Relaxed structures: F-43m GaSb(100) on P63/mmc SrCuAs(10-10)

4 cells of GaSb(100) on 2 of SrCuAs(10-10), with [01-1] along [1-210]; the film is strained by −1.5% and −1.8% in the plane and +1.7% along its normal. The learned potential PET-MAD placed the film on the substrate, for up to three pairs of terminations. DFT then relaxed up to 6 Å on each side of the interface, with the rest of the substrate held and the rest of the film rigid, and the same atoms of each slab alone.

The interface (24 As, 24 Cu, 32 Ga, 32 Sb and 24 Sr atoms), relaxed in r2SCAN+rVV10:
136
Lattice="8.484 0 0 0 8.5123 0 0 0 60.48" pbc="T T F"
Cu 2.121 6.383 7.139
Cu 6.363 6.383 7.139
As 0 6.378 7.974
As 4.242 6.378 7.974
Sr 2.124 0.025 9.244
Sr 6.366 0.025 9.244
Sr 2.122 4.232 9.242
Sr 6.364 4.232 9.242
As 0.001 2.127 10.368
As 4.243 2.127 10.368
Cu 4.239 6.385 10.412
Cu 8.482 6.385 10.412
Cu 2.122 2.131 11.635
Cu 6.364 2.131 11.635
As 2.119 6.383 11.624
As 6.361 6.383 11.624
Sr 0 0 12.854
Sr 4.242 0 12.854
Sr 0 4.256 12.854
Sr 4.242 4.256 12.854
As 2.121 2.128 14.078
As 6.363 2.128 14.078
Cu 2.121 6.384 14.078
Cu 6.363 6.384 14.078
Cu 0 2.128 15.303
Cu 4.242 2.128 15.303
As 0 6.384 15.303
As 4.242 6.384 15.303
Sr 2.121 0 16.527
Sr 6.363 0 16.527
Sr 2.121 4.256 16.527
Sr 6.363 4.256 16.527
As 0 2.128 17.752
As 4.242 2.128 17.752
Cu 0 6.384 17.752
Cu 4.242 6.384 17.752
Cu 2.121 2.128 18.976
Cu 6.363 2.128 18.976
As 2.121 6.384 18.976
As 6.363 6.384 18.976
Sr 0 0 20.201
Sr 4.242 0 20.201
Sr 0 4.256 20.201
Sr 4.242 4.256 20.201
As 2.121 2.128 21.425
As 6.363 2.128 21.425
Cu 2.121 6.384 21.425
Cu 6.363 6.384 21.425
Cu 0 2.128 22.65
Cu 4.242 2.128 22.65
As 0 6.384 22.65
As 4.242 6.384 22.65
Sr 2.115 4.271 23.886
Sr 6.364 4.263 23.904
Sr 2.115 8.497 23.886
Sr 6.364 8.505 23.904
As 4.262 2.127 25.06
As 8.463 2.127 25.092
Cu 4.234 6.384 25.109
Cu 8.474 6.383 25.129
Cu 2.125 2.127 26.122
Cu 6.358 2.127 26.305
As 2.109 6.383 26.288
As 6.353 6.383 26.309
Sr 4.233 4.3 27.603
Sr 4.233 8.465 27.604
Sr 8.474 4.311 27.684
Sr 8.474 8.455 27.683
As 2.124 2.127 28.448
As 6.3 2.127 28.673
Cu 4.168 2.126 29.949
Cu 8.289 2.125 29.938
Ga 4.197 6.382 30.086
Ga 1.93 2.123 30.967
Sb 0.346 4.522 31.164
Sb 0.347 8.238 31.163
Sb 4.584 0.071 31.422
Sb 4.585 4.181 31.422
Ga 6.832 4.246 32.87
Ga 2.385 4.331 32.899
Ga 2.385 8.426 32.9
Ga 6.832 8.511 32.869
Sb 2.42 2.122 34.425
Sb 6.693 2.122 34.435
Sb 6.669 6.379 34.433
Sb 2.421 6.378 34.52
Ga 0.308 2.123 36.011
Ga 4.55 2.123 36.011
Ga 0.308 6.379 36.011
Ga 4.55 6.379 36.011
Sb 0.308 4.25 37.561
Sb 4.55 4.25 37.561
Sb 0.308 8.507 37.561
Sb 4.55 8.507 37.561
Ga 2.429 4.25 39.117
Ga 6.671 4.25 39.117
Ga 2.429 8.507 39.117
Ga 6.671 8.507 39.117
Sb 2.429 2.122 40.667
Sb 6.671 2.122 40.667
Sb 2.429 6.379 40.667
Sb 6.671 6.379 40.667
Ga 0.308 2.123 42.224
Ga 4.55 2.123 42.224
Ga 0.308 6.379 42.224
Ga 4.55 6.379 42.224
Sb 0.308 4.25 43.774
Sb 4.55 4.25 43.774
Sb 0.308 8.507 43.774
Sb 4.55 8.507 43.774
Ga 2.429 4.25 45.33
Ga 6.671 4.25 45.33
Ga 2.429 8.507 45.33
Ga 6.671 8.507 45.33
Sb 2.429 2.122 46.88
Sb 6.671 2.122 46.88
Sb 2.429 6.379 46.88
Sb 6.671 6.379 46.88
Ga 0.308 2.123 48.436
Ga 4.55 2.123 48.436
Ga 0.308 6.379 48.436
Ga 4.55 6.379 48.436
Sb 4.546 0.006 49.975
Sb 4.548 4.238 49.975
Sb 0.304 4.263 49.975
Sb 0.306 8.494 49.975
Ga 6.669 4.249 51.575
Ga 2.427 4.25 51.572
Ga 2.427 8.505 51.575
Ga 6.669 8.506 51.572
Sb 2.077 2.124 53.192
Sb 7.036 2.121 53.198
Sb 2.794 6.377 53.198
Sb 6.319 6.381 53.192
Ga 4.556 2.12 53.337
Ga 0.315 6.376 53.337

The strained slab of F-43m GaSb(100) alone (32 Ga and 32 Sb atoms), relaxed in r2SCAN+rVV10:
64
Lattice="8.484 0 0 0 8.5123 0 0 0 35.84" pbc="T T F"
Ga 0.262 2.117 6.822
Ga 4.503 6.373 6.821
Sb 4.503 0.393 6.903
Sb 4.503 3.841 6.903
Sb 0.262 4.649 6.904
Sb 0.262 8.097 6.904
Ga 2.383 4.245 8.562
Ga 6.624 4.245 8.562
Ga 2.383 8.501 8.562
Ga 6.624 8.501 8.562
Sb 2.369 2.117 10.144
Sb 6.638 2.116 10.144
Sb 2.396 6.373 10.144
Sb 6.611 6.373 10.144
Ga 0.262 2.116 11.701
Ga 4.503 2.116 11.701
Ga 0.262 6.372 11.701
Ga 4.503 6.372 11.701
Sb 0.261 4.244 13.251
Sb 4.503 4.244 13.251
Sb 0.261 8.5 13.251
Sb 4.503 8.5 13.251
Ga 2.382 4.244 14.807
Ga 6.625 4.244 14.807
Ga 2.382 8.5 14.807
Ga 6.625 8.5 14.807
Sb 2.382 2.116 16.357
Sb 6.624 2.116 16.357
Sb 2.382 6.372 16.357
Sb 6.624 6.372 16.357
Ga 0.262 2.116 17.913
Ga 4.503 2.116 17.913
Ga 0.262 6.372 17.913
Ga 4.503 6.372 17.913
Sb 0.261 4.244 19.463
Sb 4.503 4.244 19.463
Sb 0.261 8.5 19.463
Sb 4.503 8.5 19.463
Ga 2.382 4.244 21.02
Ga 6.625 4.244 21.02
Ga 2.382 8.5 21.02
Ga 6.625 8.5 21.02
Sb 2.382 2.116 22.57
Sb 6.624 2.116 22.57
Sb 2.382 6.372 22.57
Sb 6.624 6.372 22.57
Ga 0.262 2.116 24.126
Ga 4.503 2.116 24.126
Ga 0.262 6.372 24.126
Ga 4.503 6.372 24.126
Sb 4.5 0 25.665
Sb 4.501 4.231 25.665
Sb 0.258 4.256 25.665
Sb 0.259 8.488 25.665
Ga 2.381 4.244 27.262
Ga 6.622 4.243 27.265
Ga 2.38 8.499 27.265
Ga 6.623 8.5 27.262
Sb 2.03 2.118 28.882
Sb 6.989 2.115 28.888
Sb 2.747 6.371 28.888
Sb 6.272 6.374 28.882
Ga 4.51 2.113 29.026
Ga 0.268 6.369 29.026

The interface (24 As, 24 Cu, 32 Ga, 32 Sb and 24 Sr atoms), relaxed in r2SCAN+rVV10:
136
Lattice="8.484 0 0 0 8.5123 0 0 0 61.44" pbc="T T F"
Cu 2.121 6.383 6.891
Cu 6.363 6.383 6.891
As 0 6.378 7.726
As 4.242 6.378 7.726
Sr 2.124 0.025 8.997
Sr 6.366 0.025 8.997
Sr 2.122 4.232 8.994
Sr 6.364 4.232 8.994
As 0.001 2.127 10.12
As 4.243 2.127 10.12
Cu 4.239 6.385 10.165
Cu 8.482 6.385 10.165
Cu 2.122 2.131 11.387
Cu 6.364 2.131 11.387
As 2.119 6.383 11.376
As 6.361 6.383 11.376
Sr 0 0 12.606
Sr 4.242 0 12.606
Sr 0 4.256 12.606
Sr 4.242 4.256 12.606
As 2.121 2.128 13.83
As 6.363 2.128 13.83
Cu 2.121 6.384 13.83
Cu 6.363 6.384 13.83
Cu 0 2.128 15.055
Cu 4.242 2.128 15.055
As 0 6.384 15.055
As 4.242 6.384 15.055
Sr 2.121 0 16.279
Sr 6.363 0 16.279
Sr 2.121 4.256 16.279
Sr 6.363 4.256 16.279
As 0 2.128 17.504
As 4.242 2.128 17.504
Cu 0 6.384 17.504
Cu 4.242 6.384 17.504
Cu 2.121 2.128 18.729
Cu 6.363 2.128 18.729
As 2.121 6.384 18.729
As 6.363 6.384 18.729
Sr 0 0 19.953
Sr 4.242 0 19.953
Sr 0 4.256 19.953
Sr 4.242 4.256 19.953
As 2.121 2.128 21.178
As 6.363 2.128 21.178
Cu 2.121 6.384 21.178
Cu 6.363 6.384 21.178
Cu 0 2.128 22.402
Cu 4.242 2.128 22.402
As 0 6.384 22.402
As 4.242 6.384 22.402
Sr 6.367 0.001 23.619
Sr 2.125 4.254 23.619
Sr 6.363 4.273 23.628
Sr 2.121 8.495 23.628
Cu 0.005 6.401 24.819
Cu 4.247 6.365 24.819
As 4.24 2.143 24.875
As 8.482 2.112 24.875
As 2.126 6.347 26.024
As 6.368 6.418 26.025
Cu 2.119 2.086 26.082
Cu 6.361 2.168 26.082
Sr 0.017 4.341 27.207
Sr 4.259 8.425 27.205
Sr 4.252 4.338 27.396
Sr 0.011 8.428 27.395
As 6.379 2.091 28.508
As 2.137 2.159 28.508
Cu 4.263 1.689 29.802
Cu 0.02 2.559 29.802
Sb 6.59 4.483 29.823
Sb 2.35 8.276 29.82
Ga 1.614 4.286 30.809
Ga 5.86 8.475 30.807
Ga 4.314 4.277 31.227
Ga 0.075 8.482 31.226
Sb 4.678 1.962 32.488
Sb 0.435 2.284 32.488
Sb 0.408 6.192 32.505
Sb 4.65 6.568 32.503
Ga 2.558 2.073 34.058
Ga 6.8 2.171 34.059
Ga 6.756 6.34 34.068
Ga 2.516 6.417 34.067
Sb 2.554 4.25 35.624
Sb 6.796 4.25 35.624
Sb 2.554 8.507 35.624
Sb 6.796 8.507 35.624
Ga 0.434 4.25 37.18
Ga 4.676 4.25 37.18
Ga 0.434 8.507 37.18
Ga 4.676 8.507 37.18
Sb 0.433 2.122 38.73
Sb 4.675 2.122 38.73
Sb 0.433 6.378 38.73
Sb 4.675 6.378 38.73
Ga 2.555 2.122 40.287
Ga 6.797 2.122 40.287
Ga 2.555 6.378 40.287
Ga 6.797 6.378 40.287
Sb 2.554 4.25 41.837
Sb 6.796 4.25 41.837
Sb 2.554 8.507 41.837
Sb 6.796 8.507 41.837
Ga 0.434 4.25 43.393
Ga 4.676 4.25 43.393
Ga 0.434 8.507 43.393
Ga 4.676 8.507 43.393
Sb 0.433 2.122 44.943
Sb 4.675 2.122 44.943
Sb 0.433 6.378 44.943
Sb 4.675 6.378 44.943
Ga 2.555 2.122 46.499
Ga 6.797 2.122 46.499
Ga 2.555 6.378 46.499
Ga 6.797 6.378 46.499
Sb 2.554 4.25 48.049
Sb 6.796 4.25 48.049
Sb 2.554 8.507 48.049
Sb 6.796 8.507 48.049
Ga 4.652 0 49.616
Ga 0.411 4.256 49.616
Ga 4.699 4.254 49.609
Ga 0.457 8.51 49.609
Sb 0.436 2.122 51.186
Sb 4.682 2.129 51.191
Sb 0.44 6.385 51.191
Sb 4.678 6.378 51.186
Ga 6.804 1.569 52.651
Ga 2.557 2.671 52.653
Ga 2.562 5.825 52.651
Ga 6.799 6.927 52.653
Sb 2.493 4.253 54.649
Sb 6.735 8.509 54.649

The strained slab of F-43m GaSb(100) alone (32 Ga and 32 Sb atoms), relaxed in r2SCAN+rVV10:
64
Lattice="8.484 0 0 0 8.5123 0 0 0 38.4" pbc="T T F"
Sb 8.033 6.088 6.4
Sb 5.277 6.148 6.892
Ga 3.597 4.346 8.178
Ga 0.991 4.455 8.155
Ga 8.041 8.223 8.269
Ga 5.592 8.483 8.564
Sb 0.416 2.102 9.421
Sb 4.593 2.22 9.56
Sb 4.699 6.299 9.867
Sb 0.493 6.361 9.902
Ga 6.811 2.174 11.134
Ga 2.474 2.084 11.163
Ga 6.861 6.328 11.371
Ga 2.544 6.41 11.399
Sb 2.559 4.244 12.834
Sb 6.801 4.244 12.834
Sb 2.559 8.5 12.834
Sb 6.801 8.5 12.834
Ga 0.438 4.244 14.39
Ga 4.68 4.244 14.39
Ga 0.438 8.5 14.39
Ga 4.68 8.5 14.39
Sb 0.438 2.116 15.94
Sb 4.68 2.116 15.94
Sb 0.438 6.372 15.94
Sb 4.68 6.372 15.94
Ga 2.559 2.116 17.497
Ga 6.801 2.116 17.497
Ga 2.559 6.372 17.497
Ga 6.801 6.372 17.497
Sb 2.559 4.244 19.047
Sb 6.801 4.244 19.047
Sb 2.559 8.5 19.047
Sb 6.801 8.5 19.047
Ga 0.438 4.244 20.603
Ga 4.68 4.244 20.603
Ga 0.438 8.5 20.603
Ga 4.68 8.5 20.603
Sb 0.438 2.116 22.153
Sb 4.68 2.116 22.153
Sb 0.438 6.372 22.153
Sb 4.68 6.372 22.153
Ga 2.559 2.116 23.709
Ga 6.801 2.116 23.709
Ga 2.559 6.372 23.709
Ga 6.801 6.372 23.709
Sb 2.559 4.244 25.259
Sb 6.801 4.244 25.259
Sb 2.559 8.5 25.259
Sb 6.801 8.5 25.259
Ga 0.415 4.25 26.826
Ga 4.703 4.247 26.819
Ga 0.461 8.504 26.819
Ga 4.657 8.506 26.826
Sb 0.441 2.116 28.396
Sb 4.686 2.123 28.401
Sb 0.445 6.379 28.401
Sb 4.683 6.372 28.396
Ga 6.808 1.563 29.861
Ga 2.562 2.665 29.863
Ga 2.566 5.819 29.861
Ga 6.804 6.921 29.863
Sb 2.497 4.247 31.859
Sb 6.739 8.503 31.859
